Relaxed structures: Cmc21 Rb2S3(100) on I-42d CuGaS2(110)

1 cell of Rb2S3(100) on 2 of CuGaS2(110), with [001] along [1-10]; the film is strained by +0.9% and −1.8% in the plane and +0.1% along its normal. The learned potential PET-MAD placed the film on the substrate, for up to three pairs of terminations. DFT then relaxed up to 6 Å on each side of the interface, with the rest of the substrate held and the rest of the film rigid, and the same atoms of each slab alone.

The interface (24 Cu, 24 Ga, 20 Rb and 78 S atoms), relaxed in r2SCAN+rVV10:
146
Lattice="4.3727 6.0972 0 -8.5019 6.0972 0 0 0 53.76" pbc="T T F"
S -3.189 2.337 6.53
S -5.254 8.434 6.53
S -7.486 5.406 6.854
S -1.048 5.406 6.854
Cu -1.369 3.237 7.383
Ga -5.573 6.471 7.374
Ga 0.864 6.471 7.374
Cu -3.434 9.334 7.383
Cu -6.149 8.968 8.551
Cu 0.289 8.968 8.551
S -4.242 5.25 8.729
S 2.195 5.25 8.729
Ga -2.126 6.092 8.727
Ga 4.312 6.092 8.727
S 0.088 2.283 8.762
S -1.976 8.38 8.762
S -3.174 2.287 10.595
Ga -1.013 3.061 10.605
S -7.455 5.346 10.613
S -1.018 5.346 10.613
Cu -5.294 6.093 10.591
Cu 1.143 6.093 10.591
S -5.239 8.384 10.595
Ga -3.078 9.158 10.605
Cu 0 0 12.482
S 0.029 2.285 12.483
Ga -4.251 3.049 12.482
Ga 2.186 3.049 12.482
S -4.22 5.337 12.48
S 2.218 5.337 12.48
Cu -2.065 6.097 12.482
S -2.035 8.382 12.483
S -3.187 2.288 14.359
Cu -1.032 3.049 14.357
S -1.003 5.334 14.356
Ga -5.283 6.097 14.357
Ga 1.154 6.097 14.357
S -5.252 8.385 14.359
Cu -3.097 9.146 14.357
S -3.067 11.431 14.356
Ga 0 0 16.233
S 0.031 2.288 16.232
Cu -4.251 3.049 16.233
Cu 2.186 3.049 16.233
S -4.221 5.334 16.235
S 2.216 5.334 16.235
Ga -2.065 6.097 16.233
S -2.033 8.385 16.232
Ga -1.032 3.049 18.109
S -7.438 5.337 18.111
S -1.001 5.337 18.111
Cu -5.283 6.097 18.109
Cu 1.154 6.097 18.109
S -5.254 8.382 18.107
S 1.183 8.382 18.107
Ga -3.097 9.146 18.109
Cu 0 0 19.985
S 0.029 2.285 19.986
Ga -4.251 3.049 19.985
Ga 2.186 3.049 19.985
S -4.22 5.337 19.983
S 2.218 5.337 19.983
Cu -2.065 6.097 19.985
S -2.035 8.382 19.986
S -3.187 2.288 21.862
Cu -1.032 3.049 21.861
S -1.003 5.334 21.859
Ga -5.283 6.097 21.861
Ga 1.154 6.097 21.861
S -5.252 8.385 21.862
Cu -3.097 9.146 21.861
S -3.067 11.431 21.859
Ga 0 0.006 23.727
S 0.02 2.293 23.723
Cu 2.162 3.07 23.714
S -4.211 5.335 23.75
Ga -2.053 6.112 23.728
S -2.053 8.399 23.741
Cu 0.098 9.153 23.719
S 2.215 5.345 23.767
Ga -1.096 3.057 25.577
S -7.407 5.341 25.609
S -0.935 5.342 25.594
S 1.155 8.311 25.566
S -5.29 8.357 25.572
Ga -3.151 9.145 25.616
Cu -5.194 6.068 25.708
Cu 1.314 6.016 25.818
Cu -2.485 6.209 26.93
Cu 3.941 6.207 26.997
Ga 0.053 9.193 27.347
S -0.062 2.3 27.443
Ga 2.099 3.078 27.385
S -2.107 8.38 27.505
S -4.335 5.289 27.669
S 2.149 5.259 27.832
S -5.622 7.846 29.152
S 1.118 8.251 29.2
Rb -2.42 10.833 29.942
Rb -2.894 6.708 30.364
Rb -0.187 2.132 30.675
S -3.631 3.384 30.823
S -5.375 9.075 30.846
Rb 0.994 5.698 30.935
S -0.712 8.669 32.081
S -5.613 7.681 32.361
S 3.748 5.627 32.711
S -1.534 4.688 32.759
Rb -2.57 1.898 34.301
Rb -3.281 9.2 34.328
Rb 1.399 3.695 34.414
Rb -4.347 5.285 34.363
S -1.02 5.887 34.404
S -8.169 6.408 34.4
S -1.344 4.649 36.055
S 3.629 5.714 36.054
S -5.596 7.696 36.448
S -0.621 8.757 36.451
Rb -0.024 2.235 38.12
S -3.938 3.335 38.12
Rb -6.764 4.968 38.121
Rb 0.923 6.162 38.121
Rb -2.843 6.766 38.12
S -5.289 8.906 38.12
S -5.595 7.698 39.793
S -0.622 8.763 39.791
S -1.345 4.647 40.185
S 3.63 5.708 40.188
Rb -2.513 1.919 41.858
Rb 1.408 3.718 41.858
Rb -4.274 5.284 41.857
S -1.038 5.857 41.857
S -8.189 6.384 41.857
Rb -3.328 9.211 41.858
S -1.417 4.687 43.554
S 3.694 5.645 43.551
S -5.609 7.645 43.887
S -0.665 8.72 43.886
Rb -0.117 2.243 45.39
Rb 0.964 6.091 45.387
S -3.86 3.191 45.522
S -5.451 8.946 45.523
Rb -3.021 6.77 45.895
Rb -2.327 10.89 45.894
S -5.991 7.894 47.215
S -0.304 8.436 47.214

The strained slab of Cmc21 Rb2S3(100) alone (20 Rb and 30 S atoms), relaxed in r2SCAN+rVV10:
50
Lattice="4.3727 6.0972 0 -8.5019 6.0972 0 0 0 32" pbc="T T F"
S -5.964 7.889 6.929
S -0.312 8.46 6.931
Rb -3.019 6.768 8.224
Rb -2.327 10.884 8.223
S -3.863 3.197 8.631
S -5.439 8.943 8.624
Rb -0.111 2.235 8.748
Rb 0.949 6.094 8.755
S -5.593 7.622 10.252
S -0.697 8.721 10.254
S -1.427 4.681 10.585
S 3.691 5.629 10.583
Rb -2.531 1.916 12.276
Rb 1.425 3.699 12.279
Rb -4.301 5.29 12.252
S -1.017 5.873 12.267
S -8.185 6.404 12.262
Rb -3.316 9.202 12.26
S -1.337 4.651 13.938
S 3.636 5.716 13.936
S -5.589 7.698 14.33
S -0.614 8.759 14.333
Rb -0.017 2.237 16.002
S -3.931 3.337 16.003
Rb -6.757 4.97 16.003
Rb 0.93 6.165 16.004
Rb -2.836 6.768 16.003
S -5.282 8.908 16.002
S -5.588 7.7 17.675
S -0.615 8.765 17.674
S -1.338 4.649 18.068
S 3.637 5.71 18.071
Rb -2.506 1.921 19.741
Rb 1.415 3.72 19.74
Rb -4.267 5.286 19.739
S -1.031 5.859 19.739
S -8.182 6.386 19.74
Rb -3.321 9.213 19.741
S -1.41 4.689 21.436
S 3.701 5.647 21.434
S -5.602 7.647 21.77
S -0.658 8.722 21.768
Rb -0.11 2.245 23.273
Rb 0.971 6.093 23.27
S -3.853 3.193 23.405
S -5.444 8.948 23.405
Rb -3.014 6.772 23.778
Rb -2.32 10.892 23.777
S -5.984 7.896 25.097
S -0.297 8.438 25.097
